Relaxed surfaces of YMnGe (P-62m)

Miller indices refer to the conventional cell with roughly a = 7.0 Å, c = 4.1 Å. A slab's termination, or an adsorbate's site, needn't be the most stable one. Unless it was free, the lattice is the bulk crystal's, which may come from another functional.

A (11-20) slab (12 Ge, 12 Mn and 12 Y atoms, net moment 0.6 μB), relaxed in r2SCAN with the first 18 atoms held:
36
Lattice="4.1581 0 0 0 12.1938 0 0 0 28.4322" pbc="T T F"
Mn 0 5.011 11.234
Mn 0 7.92 11.201
Ge 2.079 6.549 12.03
Ge 0 10.534 12.045
Ge 0 2.45 12.122
Y 2.079 0.376 12.639
Y 2.079 4.045 13.525
Y 2.079 9.071 13.564
Mn 0 6.514 13.681
Mn 0 1.956 14.751
Mn 0 11.239 14.785
Ge 2.079 0.584 15.58
Ge 0 4.569 15.596
Ge 0 8.679 15.673
Y 2.079 6.605 16.19
Y 2.079 3.106 17.115
Y 2.079 10.274 17.076
Mn 0 0.549 17.231
Mn 0 11.008 7.835
Mn 0 1.862 7.883
Ge 2.079 0.352 8.333
Ge 0 4.369 8.63
Ge 0 8.47 8.641
Y 2.079 6.427 8.852
Y 2.079 10.05 9.947
Y 2.079 2.878 9.989
Mn 0 0.349 10.184
Mn 0 5.259 18.319
Mn 0 8.199 18.294
Ge 2.079 6.847 19.091
Ge 0 2.701 19.238
Ge 0 10.763 19.184
Y 2.079 0.632 19.68
Y 2.079 4.361 20.517
Mn 0 6.807 20.696
Y 2.079 9.255 20.678

A (11-20) slab (12 Ge, 12 Mn and 12 Y atoms, net moment 0.5 μB), relaxed in r2SCAN with the first 18 atoms held:
36
Lattice="4.1581 0 0 0 12.1938 0 0 0 28.4322" pbc="T T F"
Mn 0 1.862 6.633
Mn 0 11.008 6.585
Ge 2.079 0.352 7.083
Ge 0 4.369 7.38
Ge 0 8.47 7.391
Y 2.079 6.427 7.602
Y 2.079 2.878 8.739
Y 2.079 10.05 8.697
Mn 0 0.349 8.934
Mn 0 5.011 9.984
Mn 0 7.92 9.951
Ge 2.079 6.549 10.78
Ge 0 10.534 10.795
Ge 0 2.45 10.872
Y 2.079 0.376 11.389
Y 2.079 4.045 12.275
Y 2.079 9.071 12.314
Mn 0 6.514 12.431
Mn 0 1.931 13.519
Mn 0 11.241 13.552
Ge 2.079 0.541 14.339
Ge 0 4.537 14.359
Ge 0 8.662 14.394
Y 2.079 6.584 14.913
Y 2.079 3.058 15.885
Y 2.079 10.23 15.862
Mn 0 0.501 16.069
Mn 0 8.163 17.038
Mn 0 5.219 17.061
Ge 2.079 6.815 17.819
Ge 0 2.655 18.003
Ge 0 10.714 17.971
Y 2.079 0.588 18.48
Y 2.079 4.334 19.264
Mn 0 6.762 19.426
Y 2.079 9.198 19.452

A (11-20) slab (12 Ge, 12 Mn and 12 Y atoms, net moment 0.7 μB), relaxed in r2SCAN with the first 18 atoms held:
36
Lattice="4.1581 0 0 0 12.1938 0 0 0 28.4322" pbc="T T F"
Mn 0 6.807 6.487
Y 2.079 9.255 6.504
Y 2.079 4.361 6.666
Y 2.079 0.632 7.502
Ge 0 2.701 7.944
Ge 0 10.763 7.998
Ge 2.079 6.847 8.091
Mn 0 5.259 8.863
Mn 0 8.199 8.888
Mn 0 0.549 9.951
Y 2.079 3.106 10.068
Y 2.079 10.274 10.106
Y 2.079 6.605 10.992
Ge 0 8.679 11.509
Ge 2.079 0.584 11.602
Ge 0 4.569 11.586
Mn 0 1.956 12.431
Mn 0 11.239 12.397
Mn 0 6.526 13.544
Y 2.079 9.022 13.626
Y 2.079 4.104 13.669
Y 2.079 0.415 14.53
Ge 0 2.492 15.071
Ge 0 10.567 15.101
Ge 2.079 6.535 15.353
Mn 0 5.073 16.032
Mn 0 7.961 16.016
Mn 0 0.385 16.976
Y 2.079 2.939 17.208
Y 2.079 10.074 17.222
Y 2.079 6.478 18.441
Ge 0 4.401 18.611
Ge 0 8.527 18.577
Ge 2.079 0.389 18.813
Mn 0 1.885 19.299
Mn 0 11.054 19.339

A (11-20) slab with H added as an adsorbate (24 Ge, 1 H, 24 Mn and 24 Y atoms, net moment 1.2 μB), relaxed in r2SCAN with the first 36 atoms held:
73
Lattice="8.3163 0 0 0 12.1938 0 0 0 28.4322" pbc="T T F"
Mn 0 1.862 6.633
Mn 4.158 1.862 6.633
Mn 0 11.008 6.585
Mn 4.158 11.008 6.585
Ge 2.079 0.352 7.083
Ge 6.237 0.352 7.083
Ge 0 4.369 7.38
Ge 4.158 4.369 7.38
Ge 0 8.47 7.391
Ge 4.158 8.47 7.391
Y 2.079 6.427 7.602
Y 6.237 6.427 7.602
Y 2.079 2.878 8.739
Y 6.237 2.878 8.739
Y 2.079 10.05 8.697
Y 6.237 10.05 8.697
Mn 0 0.349 8.934
Mn 4.158 0.349 8.934
Mn 0 5.011 9.984
Mn 4.158 5.011 9.984
Mn 0 7.92 9.951
Mn 4.158 7.92 9.951
Ge 2.079 6.549 10.78
Ge 6.237 6.549 10.78
Ge 0 10.534 10.795
Ge 4.158 10.534 10.795
Ge 0 2.45 10.872
Ge 4.158 2.45 10.872
Y 2.079 0.376 11.389
Y 6.237 0.376 11.389
Y 2.079 4.045 12.275
Y 6.237 4.045 12.275
Y 2.079 9.071 12.314
Y 6.237 9.071 12.314
Mn 0 6.514 12.431
Mn 4.158 6.514 12.431
Mn 0 1.927 13.52
Mn 4.158 1.931 13.522
Mn 0 11.24 13.554
Mn 4.158 11.239 13.551
Ge 2.081 0.541 14.346
Ge 6.236 0.541 14.346
Ge 0 4.534 14.355
Ge 4.158 4.54 14.364
Ge 0 8.659 14.384
Ge 4.158 8.653 14.395
Y 2.076 6.582 14.915
Y 6.24 6.582 14.915
Y 2.077 3.061 15.896
Y 6.239 3.061 15.896
Y 2.086 10.223 15.857
Y 6.231 10.223 15.857
Mn 0 0.499 16.071
Mn 4.158 0.501 16.073
Mn 0 8.16 16.973
Mn 0 5.217 17.07
Mn 4.158 5.228 17.083
Mn 4.158 8.185 17.052
Ge 2.06 6.84 17.821
Ge 6.256 6.84 17.821
Ge 0 10.719 17.941
Ge 0 2.633 18.001
Ge 4.158 2.643 18.005
Ge 4.158 10.708 17.959
Y 2.087 0.577 18.492
Y 6.23 0.577 18.492
Y 2.077 4.329 19.247
Y 6.239 4.329 19.247
Mn 0 6.724 19.404
Mn 4.158 6.78 19.426
Y 2.056 9.21 19.457
Y 6.26 9.21 19.457
H 0 8.383 20.213

A (11-20) slab with N added as an adsorbate (24 Ge, 24 Mn, 1 N and 24 Y atoms, net moment 1 μB), relaxed in r2SCAN with the first 36 atoms held:
73
Lattice="8.3163 0 0 0 12.1938 0 0 0 28.4322" pbc="T T F"
Mn 0 1.862 6.633
Mn 4.158 1.862 6.633
Mn 0 11.008 6.585
Mn 4.158 11.008 6.585
Ge 2.079 0.352 7.083
Ge 6.237 0.352 7.083
Ge 0 4.369 7.38
Ge 4.158 4.369 7.38
Ge 0 8.47 7.391
Ge 4.158 8.47 7.391
Y 2.079 6.427 7.602
Y 6.237 6.427 7.602
Y 2.079 2.878 8.739
Y 6.237 2.878 8.739
Y 2.079 10.05 8.697
Y 6.237 10.05 8.697
Mn 0 0.349 8.934
Mn 4.158 0.349 8.934
Mn 0 5.011 9.984
Mn 4.158 5.011 9.984
Mn 0 7.92 9.951
Mn 4.158 7.92 9.951
Ge 2.079 6.549 10.78
Ge 6.237 6.549 10.78
Ge 0 10.534 10.795
Ge 4.158 10.534 10.795
Ge 0 2.45 10.872
Ge 4.158 2.45 10.872
Y 2.079 0.376 11.389
Y 6.237 0.376 11.389
Y 2.079 4.045 12.275
Y 6.237 4.045 12.275
Y 2.079 9.071 12.314
Y 6.237 9.071 12.314
Mn 0 6.514 12.431
Mn 4.158 6.514 12.431
Mn 0 1.92 13.525
Mn 4.158 1.919 13.52
Mn 0 11.23 13.559
Mn 4.158 11.228 13.557
Ge 2.08 0.516 14.343
Ge 6.236 0.516 14.343
Ge 0 4.533 14.364
Ge 4.158 4.534 14.355
Ge 0 8.661 14.379
Ge 4.158 8.659 14.399
Y 2.083 6.579 14.91
Y 6.233 6.579 14.91
Y 2.1 3.045 15.877
Y 6.216 3.045 15.877
Y 2.091 10.211 15.893
Y 6.226 10.211 15.893
Mn 0 0.501 16.069
Mn 4.158 0.475 16.083
Mn 0 5.222 17.025
Mn 0 8.132 16.951
Mn 4.158 8.167 17.044
Mn 4.158 5.204 17.079
Ge 2.091 6.827 17.821
Ge 6.226 6.827 17.821
Ge 0 2.607 17.941
Ge 0 10.748 17.919
Ge 4.158 2.657 18.034
Ge 4.158 10.682 18.034
Y 2.097 0.565 18.482
Y 6.219 0.565 18.482
Y 2.011 4.336 19.244
Y 6.305 4.336 19.244
Mn 0 6.771 19.302
Mn 4.158 6.713 19.448
Y 1.872 9.159 19.631
Y 6.444 9.159 19.631
N 0 8.322 20.286

A (11-20) slab (24 Ge, 24 Mn and 24 Y atoms, net moment 1 μB), relaxed in r2SCAN with the first 36 atoms held:
72
Lattice="8.3163 0 0 0 12.1938 0 0 0 28.4322" pbc="T T F"
Mn 0 1.862 6.633
Mn 4.158 1.862 6.633
Mn 0 11.008 6.585
Mn 4.158 11.008 6.585
Ge 2.079 0.352 7.083
Ge 6.237 0.352 7.083
Ge 0 4.369 7.38
Ge 4.158 4.369 7.38
Ge 0 8.47 7.391
Ge 4.158 8.47 7.391
Y 2.079 6.427 7.602
Y 6.237 6.427 7.602
Y 2.079 2.878 8.739
Y 6.237 2.878 8.739
Y 2.079 10.05 8.697
Y 6.237 10.05 8.697
Mn 0 0.349 8.934
Mn 4.158 0.349 8.934
Mn 0 5.011 9.984
Mn 4.158 5.011 9.984
Mn 0 7.92 9.951
Mn 4.158 7.92 9.951
Ge 2.079 6.549 10.78
Ge 6.237 6.549 10.78
Ge 0 10.534 10.795
Ge 4.158 10.534 10.795
Ge 0 2.45 10.872
Ge 4.158 2.45 10.872
Y 2.079 0.376 11.389
Y 6.237 0.376 11.389
Y 2.079 4.045 12.275
Y 6.237 4.045 12.275
Y 2.079 9.071 12.314
Y 6.237 9.071 12.314
Mn 0 6.514 12.431
Mn 4.158 6.514 12.431
Mn 0 1.93 13.518
Mn 4.158 1.93 13.519
Mn 0 11.241 13.553
Mn 4.158 11.241 13.553
Ge 2.079 0.542 14.341
Ge 6.238 0.542 14.341
Ge 0 4.535 14.359
Ge 4.158 4.535 14.359
Ge 0 8.663 14.394
Ge 4.158 8.662 14.395
Y 2.078 6.584 14.909
Y 6.238 6.584 14.909
Y 2.079 3.057 15.889
Y 6.238 3.057 15.889
Y 2.08 10.232 15.862
Y 6.236 10.232 15.862
Mn 0 0.498 16.069
Mn 4.158 0.499 16.069
Mn 0 8.165 17.034
Mn 4.158 8.16 17.039
Mn 0 5.216 17.061
Mn 4.158 5.216 17.062
Ge 2.077 6.809 17.817
Ge 6.239 6.809 17.817
Ge 0 2.652 18.003
Ge 4.158 2.652 18.003
Ge 0 10.71 17.97
Ge 4.158 10.711 17.974
Y 2.079 0.583 18.482
Y 6.237 0.583 18.482
Y 2.08 4.329 19.265
Y 6.236 4.329 19.265
Mn 0 6.759 19.43
Mn 4.158 6.762 19.425
Y 2.077 9.194 19.45
Y 6.239 9.194 19.45
